Relaxed point defects in Y3GaS6 (Cmc21)

Each is one defect in a periodic cell, named by the atoms that it adds and removes. Nearby atoms may have rearranged, and its site needn't be the most stable one. Unless it was free, the lattice is the bulk crystal's, which may come from another functional.

S in place of one Y atom (Ga6S37Y17, charge -1), relaxed in r2SCAN:
60
Lattice="-5.3474 6.6438 -6.4511 -5.3474 -6.6438 -6.4511 -10.6948 0 6.4511" pbc="T T T"
S -10.753 -0.587 -8.761
S -14.292 -0.344 -8.704
S -8.939 -3.532 -8.594
S -7.117 3.21 -8.387
Y -15.98 1.377 -7.386
Y -12.678 -1.317 -6.835
Y -8.82 -1.29 -6.848
Y -7.378 5.379 -6.737
Ga -10.723 2.723 -6.588
S -5.432 -6.154 -5.722
S -10.713 -2.852 -5.58
S -17.828 0.238 -5.641
S -10.725 0.587 -5.617
S -7.108 0.329 -5.54
S -14.325 0.394 -5.465
S -5.416 3.742 -5.493
S -14.265 -3.142 -5.432
S -7.134 -3.102 -5.448
S -12.492 3.561 -5.369
S -8.978 3.571 -5.353
Y -15.941 -1.388 -4.171
Y -5.337 -1.395 -4.111
Y -10.717 5.346 -4.089
S -18.204 1.154 -3.825
Y -7.172 -5.294 -3.581
Y -12.667 1.341 -3.579
Y -8.723 1.316 -3.609
Ga -10.695 -2.653 -3.327
Ga -16.163 3.947 -3.276
Ga -5.389 3.991 -3.25
S -16.062 -3.743 -2.376
S -10.708 -0.537 -2.405
S -17.748 -0.324 -2.403
S -5.354 -3.724 -2.338
S -7.109 -0.384 -2.251
S -10.702 2.876 -2.344
S -12.46 -3.544 -2.202
S -8.917 -3.516 -2.205
S -14.31 -0.364 -2.244
S -3.632 -0.36 -2.227
S -14.296 3.109 -2.203
S -7.157 3.056 -2.146
S -12.437 6.25 -2.139
Y -5.368 1.302 -0.877
Y -16.033 1.383 -0.868
Y -14.258 5.241 -0.373
Y -12.722 -1.335 -0.333
Y -8.738 -1.335 -0.342
Ga -16.04 -4.012 -0.091
Ga -10.728 2.645 -0.097
S -10.714 0.535 0.826
S -10.737 -2.903 0.897
S -14.297 -3.071 0.964
S -14.325 0.415 1.003
S -7.121 0.381 1.016
S -3.676 0.45 1.049
S -12.478 3.544 1.044
Y -12.691 1.336 2.893
Y -8.736 1.301 2.918
S -10.704 -0.531 3.995

S in place of one Y atom (Ga6S37Y17, charge -3), relaxed in r2SCAN:
60
Lattice="-5.3474 6.6438 -6.4511 -5.3474 -6.6438 -6.4511 -10.6948 0 6.4511" pbc="T T T"
S -8.924 -3.581 -8.664
S -10.741 -0.567 -8.75
S -14.269 -0.37 -8.704
S -11.478 2.967 -8.035
Y -16.08 1.268 -7.314
Y -8.665 -1.258 -6.914
Y -7.254 5.282 -6.891
Y -12.652 -1.311 -6.827
Ga -10.638 2.571 -6.055
S -5.452 -6.149 -5.847
S -7.144 -3.086 -5.559
S -10.688 -2.874 -5.644
S -17.733 0.377 -5.45
S -14.219 0.443 -5.486
S -7.096 0.475 -5.498
S -5.318 3.798 -5.531
S -14.246 -3.103 -5.426
S -10.63 0.427 -5.4
S -8.836 3.569 -5.235
S -12.479 3.55 -5.076
Y -5.268 -1.322 -4.375
Y -16.044 -1.288 -4.176
Y -10.639 5.391 -4.085
Y -7.116 -5.299 -3.667
Y -12.653 1.283 -3.468
Y -8.661 1.266 -3.497
Ga -10.763 -2.69 -3.397
Ga -16.026 3.907 -3.298
Ga -5.351 4.017 -3.289
S -4.846 -3.785 -3.169
S -16.029 -3.813 -2.489
S -9.025 -3.621 -2.342
S -10.644 -0.622 -2.324
S -14.248 -0.452 -2.291
S -7.006 -0.471 -2.34
S -3.595 -0.44 -2.329
S -10.643 2.848 -2.317
S -12.444 6.239 -2.272
S -12.487 -3.583 -2.226
S -17.592 -0.563 -2.183
S -7.083 3.038 -2.138
S -17.755 3.095 -2.142
S -14.247 3.069 -2.11
Y -16.077 1.277 -0.983
Y -5.285 1.255 -0.943
Y -8.582 -1.55 -0.435
Y -12.629 -1.347 -0.389
Y -14.033 5.403 -0.263
Ga -16.074 -4.013 -0.227
Ga -10.669 2.64 -0.079
S -14.287 -3.054 0.733
S -10.656 0.52 0.807
S -10.648 -2.914 0.858
S -7.065 0.317 0.891
S -14.242 0.448 0.889
S -3.574 0.369 0.955
S -12.441 3.531 1.028
Y -12.648 1.3 2.832
Y -8.713 1.274 2.808
S -10.639 -0.574 3.956

S in place of one Y atom (Ga6S37Y17, charge +2, atomic moments summing to 0.7 μB), loosely relaxed in r2SCAN:
60
Lattice="-5.3474 6.6438 -6.4511 -5.3474 -6.6438 -6.4511 -10.6948 0 6.4511" pbc="T T T"
S -14.323 -0.19 -9.07
S -10.745 -0.58 -8.806
S -8.973 -3.51 -8.59
Y -12.605 -1.419 -6.932
Y -8.784 -1.287 -6.852
Y -7.329 5.242 -6.7
Ga -10.706 2.678 -6.569
S -5.467 -6.134 -5.779
S -14.339 0.245 -5.741
S -10.721 0.53 -5.661
S -10.692 -2.889 -5.614
S -7.074 0.329 -5.552
S -14.236 -3.209 -5.499
S -17.857 0.451 -5.485
S -12.581 3.431 -5.472
S -5.369 3.705 -5.544
S -7.096 -3.082 -5.447
S -9.026 3.561 -5.311
Y -15.914 -1.432 -4.233
Y -5.301 -1.336 -4.048
Y -10.997 5.063 -3.981
S -18.658 1.1 -3.723
Y -12.719 1.269 -3.678
Y -8.763 1.272 -3.655
Y -6.851 -5.08 -3.572
Ga -10.677 -2.628 -3.354
Ga -16.05 3.966 -3.326
Ga -5.368 3.999 -3.307
S -17.785 -0.28 -2.452
S -16.046 -3.711 -2.395
S -10.727 -0.53 -2.433
S -5.144 -3.61 -2.288
S -12.483 -3.483 -2.263
S -14.364 -0.352 -2.278
S -10.76 2.795 -2.349
S -7.199 3.1 -2.25
S -8.874 -3.474 -2.246
S -7.117 -0.333 -2.245
S -14.233 3.122 -2.222
S -17.751 3.128 -2.088
S -12.395 6.322 -2.011
S -3.661 -0.222 -1.898
Y -10.679 -5.076 -0.958
Y -5.544 1.421 -0.868
Y -15.964 1.382 -0.826
Y -8.76 -1.315 -0.379
Y -12.726 -1.316 -0.345
Y -14.215 5.278 -0.347
Ga -16.001 -3.972 -0.126
Ga -10.759 2.604 -0.087
S -10.724 0.517 0.848
S -10.732 -2.892 0.856
S -14.282 -3.07 0.997
S -12.474 3.58 1.047
S -7.071 0.28 1.072
S -14.296 0.39 1.093
S -3.588 0.228 1.753
Y -8.741 1.303 2.907
Y -12.688 1.341 2.984
S -10.705 -0.565 4.02

S in place of one Y atom (Ga6S37Y17, charge +4, atomic moments summing to 0.7 μB), loosely relaxed in r2SCAN:
60
Lattice="-5.3474 6.6438 -6.4511 -5.3474 -6.6438 -6.4511 -10.6948 0 6.4511" pbc="T T T"
S -14.326 -0.188 -9.109
S -10.721 -0.588 -8.814
S -8.983 -3.53 -8.62
Y -12.602 -1.427 -6.928
Y -8.801 -1.31 -6.817
Ga -10.721 2.717 -6.54
Y -7.379 5.406 -6.521
S -14.341 0.25 -5.756
S -5.397 -6.094 -5.747
S -10.724 0.557 -5.681
S -10.689 -2.88 -5.602
S -5.44 3.674 -5.595
S -14.223 -3.228 -5.498
S -7.102 0.351 -5.541
S -7.045 -3.063 -5.438
S -17.893 0.615 -5.376
S -12.603 3.441 -5.445
S -9.037 3.615 -5.303
S -8.954 -6.326 -4.715
Y -15.868 -1.461 -4.272
Y -5.412 -1.311 -3.936
Y -11.021 5.07 -3.93
Y -12.708 1.266 -3.7
Y -8.778 1.331 -3.661
Y -6.846 -5.077 -3.54
S -18.613 1.091 -3.495
Ga -15.925 3.916 -3.456
Ga -10.651 -2.616 -3.357
Ga -5.383 3.983 -3.326
S -17.811 2.8 -2.552
S -10.691 -0.508 -2.456
S -16.055 -3.767 -2.413
S -17.744 -0.431 -2.414
S -12.463 -3.469 -2.276
S -5.159 -3.541 -2.257
S -8.836 -3.449 -2.266
S -14.355 -0.373 -2.309
S -10.786 2.794 -2.331
S -7.202 3.118 -2.25
S -7.134 -0.243 -2.215
S -14.259 3.083 -2.197
S -3.671 -0.254 -1.875
S -12.436 6.367 -1.93
Y -10.629 -5.057 -0.993
Y -15.946 1.288 -0.818
Y -5.531 1.462 -0.829
Y -12.607 -1.258 -0.457
Y -8.724 -1.297 -0.377
Y -14.239 5.262 -0.314
Ga -16.005 -3.967 -0.159
Ga -10.756 2.599 -0.076
S -10.696 -2.875 0.768
S -14.261 -2.949 0.901
S -10.726 0.513 0.88
S -12.492 3.581 1.046
S -14.305 0.253 1.081
S -7.059 0.281 1.104
Y -8.721 1.319 2.905
Y -12.706 1.293 2.985
S -10.864 -0.749 4.093

S in place of one Y atom (Ga6S37Y17, charge -2, atomic moments summing to 0.7 μB), loosely relaxed in r2SCAN:
60
Lattice="-5.3474 6.6438 -6.4511 -5.3474 -6.6438 -6.4511 -10.6948 0 6.4511" pbc="T T T"
S -10.757 -0.586 -8.78
S -8.926 -3.58 -8.676
S -14.272 -0.325 -8.678
S -11.463 2.971 -8.055
Y -16.028 1.339 -7.267
Y -8.712 -1.29 -6.983
Y -7.284 5.292 -6.878
Y -12.652 -1.324 -6.837
Ga -10.651 2.573 -6.063
S -5.45 -6.165 -5.837
S -10.67 -2.874 -5.652
S -7.135 -3.079 -5.596
S -7.094 0.391 -5.599
S -14.224 0.409 -5.457
S -5.346 3.756 -5.543
S -14.208 -3.149 -5.439
S -10.633 0.417 -5.43
S -17.764 0.331 -5.331
S -8.841 3.561 -5.235
S -12.486 3.543 -5.075
Y -5.252 -1.338 -4.364
Y -15.961 -1.37 -4.184
Y -10.64 5.372 -4.033
Y -7.12 -5.284 -3.672
Y -12.65 1.275 -3.459
Y -8.655 1.257 -3.547
Ga -10.761 -2.673 -3.4
Ga -16.019 3.927 -3.296
Ga -5.372 3.987 -3.298
S -4.827 -3.802 -3.182
S -16.036 -3.797 -2.479
S -17.715 -0.366 -2.455
S -9.024 -3.593 -2.327
S -10.663 -0.604 -2.335
S -14.299 -0.441 -2.252
S -7.011 -0.45 -2.343
S -3.599 -0.427 -2.321
S -10.63 2.836 -2.327
S -12.479 -3.564 -2.222
S -7.095 3.025 -2.142
S -17.753 3.122 -2.147
S -14.227 3.095 -2.113
S -12.415 6.286 -2.137
Y -16.053 1.343 -0.993
Y -5.291 1.252 -0.92
Y -8.597 -1.5 -0.416
Y -12.631 -1.341 -0.38
Ga -16.052 -4.031 -0.215
Y -14.083 5.346 -0.245
Ga -10.646 2.608 -0.091
S -14.266 -3.07 0.735
S -10.637 0.499 0.815
S -10.642 -2.909 0.863
S -14.246 0.457 0.896
S -7.052 0.302 0.951
S -3.589 0.359 0.981
S -12.415 3.508 1.016
Y -12.645 1.293 2.834
Y -8.698 1.275 2.849
S -10.627 -0.564 3.971

S in place of one Ga atom (Ga5S37Y18, charge +3), loosely relaxed in r2SCAN:
60
Lattice="-5.3474 6.6438 -6.4511 -5.3474 -6.6438 -6.4511 -10.6948 0 6.4511" pbc="T T T"
S -10.685 0.573 -12.062
Y -8.643 1.263 -10.058
S -10.707 -0.503 -8.843
S -14.344 -0.385 -8.702
S -8.953 -3.548 -8.634
S -10.699 2.846 -8.34
Y -16.033 1.336 -7.331
Y -7.242 5.401 -6.967
Y -8.624 -1.405 -6.852
Y -12.755 -1.391 -6.844
S -10.711 2.587 -6.398
S -10.694 -2.701 -5.556
S -10.699 0.62 -5.626
S -5.469 3.79 -5.585
S -17.758 0.394 -5.476
S -14.253 0.384 -5.453
S -7.171 0.482 -5.526
S -12.373 3.371 -5.516
S -9.073 3.413 -5.523
S -14.286 -3.143 -5.443
S -7.056 -3.083 -5.311
Y -5.333 -1.103 -4.287
Y -16.014 -1.341 -4.143
Y -10.75 5.363 -4.021
Y -7.389 -5.386 -3.641
Y -8.677 1.266 -3.467
Y -12.745 1.228 -3.424
Ga -10.692 -2.672 -3.299
Ga -16.038 3.991 -3.341
Ga -5.351 4.012 -3.333
S -10.684 -0.525 -2.418
S -10.712 2.872 -2.403
S -16.031 -3.754 -2.325
S -7.03 -0.456 -2.273
S -17.743 -0.413 -2.266
S -3.63 -0.377 -2.316
S -12.449 -3.534 -2.162
S -8.901 -3.547 -2.2
S -14.331 -0.472 -2.192
S -17.824 3.117 -2.218
S -14.269 3.118 -2.202
S -7.119 3.092 -2.206
S -12.456 6.275 -2.22
Y -16.056 1.346 -0.945
Y -5.349 1.28 -0.922
Y -8.782 -1.258 -0.446
Y -12.673 -1.35 -0.293
Y -14.073 5.317 -0.33
Ga -15.999 -3.952 -0.072
Ga -10.729 2.661 -0.132
S -10.706 0.544 0.798
S -10.58 -2.887 0.864
S -14.281 0.504 0.91
S -7.096 0.306 0.971
S -3.616 0.262 0.955
S -12.465 3.559 1.034
S -14.289 -3.06 1.181
Y -8.717 1.343 2.873
Y -12.66 1.377 2.851
S -10.684 -0.529 4.026

S in place of one Ga atom (Ga5S37Y18, charge +1), relaxed in r2SCAN:
60
Lattice="-5.3474 6.6438 -6.4511 -5.3474 -6.6438 -6.4511 -10.6948 0 6.4511" pbc="T T T"
Y -8.752 1.388 -10.08
S -10.718 -0.52 -8.82
S -8.955 -3.554 -8.662
S -14.301 -0.322 -8.693
Y -16.035 1.339 -7.323
Y -8.666 -1.335 -6.895
Y -7.283 5.376 -6.916
Y -12.736 -1.344 -6.83
S -10.712 2.613 -6.233
S -5.346 -6.114 -5.699
S -7.133 -3.123 -5.574
S -10.686 -2.709 -5.553
S -5.457 3.774 -5.564
S -17.764 0.393 -5.484
S -7.149 0.391 -5.451
S -10.707 0.643 -5.459
S -14.277 -3.101 -5.423
S -14.255 0.416 -5.431
S -12.376 3.449 -5.301
S -9.038 3.446 -5.335
Y -5.343 -1.411 -4.202
Y -16.046 -1.311 -4.147
Y -10.698 5.405 -4.014
Y -7.279 -5.245 -3.641
Y -8.665 1.249 -3.428
Y -12.735 1.254 -3.395
Ga -10.672 -2.658 -3.298
Ga -16.049 3.967 -3.312
Ga -5.371 4.006 -3.312
S -5.347 -3.716 -2.715
S -16.045 -3.769 -2.426
S -10.682 -0.537 -2.346
S -17.773 -0.353 -2.288
S -3.617 -0.396 -2.296
S -10.697 2.871 -2.345
S -12.437 -3.539 -2.191
S -8.903 -3.52 -2.168
S -14.349 -0.464 -2.196
S -7.028 -0.462 -2.223
S -17.822 3.115 -2.178
S -7.119 3.086 -2.151
S -12.457 6.266 -2.221
S -14.291 3.096 -2.143
Y -16.083 1.306 -0.88
Y -5.314 1.266 -0.926
Y -8.737 -1.295 -0.388
Y -12.661 -1.333 -0.327
Y -14.081 5.323 -0.322
Ga -16.022 -3.998 -0.183
Ga -10.707 2.665 -0.094
S -10.684 0.545 0.825
S -14.232 -3.124 0.914
S -10.608 -2.887 0.887
S -3.607 0.31 0.97
S -14.313 0.394 0.956
S -7.075 0.353 0.984
S -12.474 3.546 1.038
Y -12.687 1.331 2.84
Y -8.711 1.337 2.866
S -10.685 -0.549 4.027

S in place of one Ga atom (Ga5S37Y18, charge +2, atomic moments summing to 0.7 μB), relaxed in r2SCAN:
60
Lattice="-5.3474 6.6438 -6.4511 -5.3474 -6.6438 -6.4511 -10.6948 0 6.4511" pbc="T T T"
S -10.689 0.532 -12.121
Y -8.676 1.279 -10.065
S -10.709 -0.491 -8.8
S -14.314 -0.35 -8.689
S -8.953 -3.534 -8.646
Y -16.026 1.332 -7.321
Y -8.664 -1.353 -6.869
Y -7.268 5.379 -6.944
Y -12.744 -1.362 -6.819
S -10.737 2.586 -6.297
S -5.463 3.782 -5.562
S -7.111 -3.106 -5.491
S -10.689 -2.718 -5.537
S -17.748 0.373 -5.484
S -7.175 0.447 -5.475
S -10.718 0.637 -5.501
S -14.276 -3.125 -5.424
S -14.259 0.401 -5.427
S -12.379 3.418 -5.381
S -9.081 3.43 -5.44
Y -5.361 -1.228 -4.223
Y -16.024 -1.334 -4.138
Y -10.715 5.385 -4.014
Y -7.331 -5.315 -3.65
Y -12.745 1.24 -3.395
Y -8.675 1.272 -3.432
Ga -10.669 -2.665 -3.282
Ga -16.051 3.969 -3.318
Ga -5.361 4.024 -3.312
S -5.302 -3.669 -2.802
S -16.032 -3.767 -2.384
S -10.684 -0.532 -2.364
S -10.707 2.876 -2.361
S -17.742 -0.402 -2.258
S -3.626 -0.366 -2.297
S -12.436 -3.54 -2.164
S -8.883 -3.531 -2.165
S -14.337 -0.474 -2.183
S -7.033 -0.436 -2.225
S -17.825 3.102 -2.187
S -14.286 3.1 -2.162
S -7.117 3.106 -2.17
S -12.452 6.266 -2.216
Y -16.069 1.318 -0.896
Y -5.324 1.291 -0.906
Y -8.757 -1.282 -0.399
Y -12.661 -1.338 -0.303
Y -14.077 5.312 -0.328
Ga -16.022 -3.994 -0.14
Ga -10.712 2.662 -0.102
S -10.696 0.543 0.822
S -10.606 -2.893 0.884
S -14.299 0.437 0.944
S -14.275 -3.114 1.046
S -7.082 0.331 0.987
S -3.61 0.277 0.964
S -12.47 3.547 1.042
Y -12.676 1.356 2.849
Y -8.71 1.333 2.876
S -10.686 -0.548 4.026

Y in place of one S atom (Ga6S35Y19, charge +1), loosely relaxed in r2SCAN:
60
Lattice="-5.3474 6.6438 -6.4511 -5.3474 -6.6438 -6.4511 -10.6948 0 6.4511" pbc="T T T"
S -10.423 0.477 -12.006
Y -8.689 1.368 -9.909
S -10.669 -0.541 -8.808
S -14.283 -0.339 -8.659
S -8.913 -3.554 -8.632
S -17.893 -0.102 -8.37
Y -15.876 1.427 -7.313
Ga -6.99 -4.872 -6.978
Y -7.308 5.369 -6.858
Y -8.66 -1.367 -6.841
Y -12.629 -1.295 -6.792
Ga -10.678 2.698 -6.508
S -10.666 -2.861 -5.583
S -10.69 0.563 -5.614
S -5.427 3.692 -5.564
S -14.164 -3.171 -5.497
S -7.102 0.363 -5.533
S -7.036 -3.142 -5.444
S -14.404 0.32 -5.38
S -12.458 3.528 -5.357
S -8.934 3.617 -5.373
Y -5.325 -1.316 -4.173
Y -15.826 -1.538 -3.977
Y -10.674 5.304 -4.023
Y -12.638 1.296 -3.577
Y -8.685 1.366 -3.597
Y -7.231 -5.298 -3.54
Ga -10.581 -2.573 -3.358
Ga -16.05 3.906 -3.342
Ga -5.355 3.996 -3.328
S -15.868 -3.834 -2.422
S -10.623 -0.5 -2.388
S -17.714 -0.416 -2.42
S -10.702 2.912 -2.356
S -5.323 -3.75 -2.319
S -7.078 -0.368 -2.287
S -12.384 -3.472 -2.205
S -8.857 -3.507 -2.203
S -3.681 -0.473 -2.239
S -14.2 -0.431 -2.157
S -14.255 3.051 -2.201
S -17.754 3.064 -2.082
S -7.09 3.109 -2.149
Y -16.009 1.257 -0.909
Y -5.344 1.277 -0.924
Y -14.167 -4.564 -0.492
Y -8.646 -1.344 -0.376
Y -14.166 5.128 -0.338
Y -12.551 -1.185 -0.227
Ga -10.692 2.719 -0.108
S -10.613 -2.902 0.848
S -10.661 0.577 0.802
S -6.96 0.281 1.007
S -3.561 0.448 1.025
S -14.276 0.485 1.029
S -12.381 3.665 1.079
S -13.954 -2.889 1.395
Y -8.715 1.262 2.681
Y -12.628 1.272 2.999
S -10.655 -0.621 4.006

Y in place of one S atom (Ga6S35Y19, charge +3), loosely relaxed in r2SCAN:
60
Lattice="-5.3474 6.6438 -6.4511 -5.3474 -6.6438 -6.4511 -10.6948 0 6.4511" pbc="T T T"
S -10.32 0.372 -11.869
Y -8.801 1.443 -9.774
S -10.695 -0.562 -8.765
S -14.357 -0.318 -8.674
S -8.901 -3.585 -8.615
S -18.117 0.235 -7.804
Y -15.801 1.574 -7.374
Ga -7.177 -4.89 -6.994
Y -8.638 -1.389 -6.859
Y -7.253 5.339 -6.904
Y -12.645 -1.286 -6.803
Ga -10.697 2.649 -6.497
S -10.655 -2.855 -5.602
S -10.679 0.533 -5.615
S -14.133 -3.173 -5.531
S -6.945 -3.175 -5.482
S -7.075 0.306 -5.541
S -8.856 3.524 -5.48
S -5.461 3.616 -5.521
S -14.422 0.374 -5.418
S -12.438 3.514 -5.353
Y -5.298 -1.317 -4.149
Y -10.486 5.158 -4.141
Y -15.788 -1.517 -4.032
Y -12.612 1.26 -3.595
Y -8.664 1.337 -3.611
Y -7.268 -5.29 -3.5
Ga -10.623 -2.519 -3.382
Ga -16.022 3.906 -3.351
Ga -5.374 3.987 -3.303
S -15.953 -3.773 -2.59
S -17.741 -0.387 -2.533
S -10.606 -0.465 -2.382
S -10.689 2.919 -2.393
S -5.384 -3.704 -2.286
S -8.835 -3.416 -2.267
S -12.397 -3.427 -2.218
S -14.191 -0.464 -2.183
S -3.689 -0.453 -2.213
S -7.055 -0.345 -2.247
S -14.245 3 -2.235
S -17.714 3.065 -2.082
S -7.116 3.12 -2.147
Y -16.009 1.197 -0.935
Y -5.388 1.306 -0.885
Y -14.554 -4.464 -0.517
Y -14.23 4.932 -0.368
Y -8.604 -1.309 -0.338
Y -12.516 -1.206 -0.259
Ga -10.66 2.714 -0.144
S -10.571 -2.886 0.847
S -10.612 0.59 0.801
S -14.261 0.424 0.996
S -3.473 0.453 0.988
S -12.36 3.663 1.032
S -6.885 0.234 1.168
S -13.884 -2.966 1.437
Y -8.667 1.35 2.69
Y -12.64 1.238 2.953
S -10.639 -0.62 3.985

Y in place of one S atom (Ga6S35Y19, charge +5), loosely relaxed in r2SCAN:
60
Lattice="-5.3474 6.6438 -6.4511 -5.3474 -6.6438 -6.4511 -10.6948 0 6.4511" pbc="T T T"
S -10.263 0.767 -11.937
Y -8.642 1.042 -9.656
S -14.328 -0.327 -8.933
S -10.672 -0.569 -8.78
S -8.862 -3.554 -8.626
S -18.022 -0.015 -8.438
Y -15.768 1.365 -7.41
Y -12.65 -1.314 -6.891
Y -7.376 5.068 -6.939
Ga -6.488 -4.584 -6.664
Y -8.693 -1.308 -6.672
Ga -10.71 2.76 -6.551
S -10.679 0.634 -5.658
S -10.696 -2.863 -5.594
S -14.301 0.324 -5.544
S -5.383 3.735 -5.545
S -14.254 -3.08 -5.418
S -7.097 0.535 -5.447
S -12.598 3.507 -5.445
S -6.962 -2.926 -5.264
S -17.721 0.428 -5.313
S -9.115 3.805 -5.298
Y -15.988 -1.327 -4.117
Y -5.509 -1.143 -3.954
Y -11.021 5.149 -3.826
Y -12.667 1.347 -3.699
Y -8.731 1.488 -3.606
Y -7.191 -5.201 -3.48
Ga -10.551 -2.557 -3.396
Ga -16.151 3.923 -3.378
Ga -5.311 3.968 -3.295
S -10.572 -0.447 -2.507
S -5.22 -3.703 -2.359
S -12.424 -3.387 -2.295
S -14.252 -0.343 -2.334
S -10.793 2.891 -2.285
S -14.299 3.129 -2.289
S -8.852 -3.438 -2.174
S -3.711 -0.428 -2.199
S -7.154 -0.194 -2.16
S -17.804 2.935 -2.16
S -7.086 3.147 -2.152
S -17.629 -0.624 -2.096
S -15.942 -3.963 -2.046
Y -15.959 1.24 -0.868
Y -5.303 1.398 -0.865
Y -12.421 -1.004 -0.609
Y -13.715 -4.556 -0.363
Y -8.669 -1.28 -0.358
Y -14.085 5.06 -0.289
Ga -10.692 2.697 -0.058
S -2.891 0.774 0.56
S -11.133 -2.945 0.801
S -10.625 0.543 0.799
S -14.265 0.038 0.973
S -6.891 0.323 1.091
S -12.445 3.468 1.157
Y -8.754 1.353 2.621
Y -12.742 1.18 2.873
S -10.795 -0.626 4.022

Y in place of one S atom (Ga6S35Y19, charge -1), loosely relaxed in r2SCAN:
60
Lattice="-5.3474 6.6438 -6.4511 -5.3474 -6.6438 -6.4511 -10.6948 0 6.4511" pbc="T T T"
Y -8.718 0.793 -9.719
S -10.794 -0.605 -8.751
S -14.254 -0.373 -8.76
S -9.001 -3.542 -8.654
Y -15.954 1.232 -7.406
Ga -11.25 2.411 -6.905
Y -7.578 5.097 -6.874
Y -12.695 -1.291 -6.767
Y -8.846 -1.369 -6.672
S -4.898 -5.814 -5.599
S -9.246 3.45 -5.628
S -5.446 3.837 -5.59
S -7.246 -3.082 -5.47
S -10.79 -2.972 -5.505
S -14.314 0.425 -5.489
S -7.194 0.526 -5.531
S -14.26 -3.091 -5.403
S -17.687 0.449 -5.358
S -10.783 0.393 -5.44
S -12.638 3.642 -5.218
Y -5.551 -1.224 -4.184
Y -10.674 5.305 -4.164
Y -16.021 -1.369 -4.113
Y -7.091 -5.154 -3.581
Y -12.672 1.42 -3.624
Y -8.818 1.376 -3.632
Ga -5.454 3.931 -3.327
Ga -15.934 4.016 -3.265
S -4.813 -3.584 -3.218
Ga -10.686 -2.685 -3.245
S -16.092 -3.758 -2.499
S -10.642 -0.548 -2.37
S -17.776 2.944 -2.399
S -3.691 -0.39 -2.303
S -14.301 -0.298 -2.326
S -10.707 2.925 -2.338
S -7.145 -0.351 -2.237
S -12.438 6.269 -2.212
S -8.893 -3.541 -2.125
S -14.26 3.132 -2.058
S -7.164 3.065 -2.146
S -12.491 -3.525 -1.971
S -17.618 -0.705 -2.023
Y -16.026 1.284 -0.909
Y -5.327 1.299 -0.861
Y -12.586 -1.054 -0.512
Y -8.716 -1.303 -0.29
Y -14.124 5.438 -0.298
Ga -15.889 -3.326 -0.194
Ga -10.709 2.724 -0.085
S -10.688 0.608 0.847
S -10.839 -2.786 0.927
S -14.338 0.316 0.991
S -7.063 0.423 1.015
S -3.451 0.368 0.972
S -12.507 3.587 1.015
Y -13.462 -3.696 1.23
Y -12.709 1.342 2.892
Y -8.719 1.364 2.929
S -10.756 -0.538 4.11

Y in place of one S atom (Ga6S35Y19, charge -3), loosely relaxed in r2SCAN:
60
Lattice="-5.3474 6.6438 -6.4511 -5.3474 -6.6438 -6.4511 -10.6948 0 6.4511" pbc="T T T"
S -10.189 0.868 -11.935
Y -8.533 1.174 -9.788
S -14.19 -0.484 -8.762
S -10.611 -0.549 -8.783
S -8.915 -3.552 -8.583
Y -15.711 1.198 -7.303
Y -7.581 4.928 -7.006
Ga -11.374 2.237 -6.885
Y -12.564 -1.332 -6.802
Y -8.741 -1.3 -6.688
S -14.309 -3.175 -5.567
S -10.657 -2.995 -5.627
S -9.32 3.38 -5.637
S -5.47 3.847 -5.524
S -7.182 -3.061 -5.389
S -14.182 0.257 -5.397
S -10.694 0.298 -5.38
S -7.136 0.542 -5.444
S -17.603 0.312 -5.327
S -12.654 3.525 -5.202
Y -10.646 5.259 -4.178
Y -15.943 -1.467 -4.037
Y -5.54 -1.201 -4.039
Y -8.809 1.315 -3.561
Y -7.085 -5.23 -3.507
Y -12.675 1.414 -3.498
Ga -10.663 -2.633 -3.361
Ga -5.331 3.962 -3.277
S -4.991 -3.569 -2.862
S -12.711 -3.246 -2.653
S -15.93 -3.782 -2.376
S -10.678 2.943 -2.359
S -17.517 3.067 -2.444
S -10.703 -0.545 -2.286
S -8.904 -3.552 -2.218
S -3.734 -0.372 -2.246
S -14.384 -0.217 -2.229
S -7.075 3.053 -2.164
S -7.241 -0.404 -2.128
S -12.529 6.597 -2.059
S -17.635 -0.559 -2.047
S -14.134 3.158 -1.944
Y -16.018 1.432 -0.862
Y -5.327 1.271 -0.81
Y -13.495 -4.519 -0.43
Y -12.734 -1.136 -0.444
Y -14.157 5.362 -0.226
Y -8.947 -1.485 -0.134
Ga -10.823 2.681 -0.111
Ga -15.814 -3.256 0.081
S -11.204 -3.14 0.415
S -10.816 0.519 0.834
S -7.04 0.292 1.016
S -3.411 0.292 0.986
S -14.347 0.376 1.085
S -12.495 3.545 1.156
Y -8.854 1.265 2.695
Ga -10.045 -2.187 2.859
Y -12.652 1.298 3.017
S -10.871 -0.406 4.387
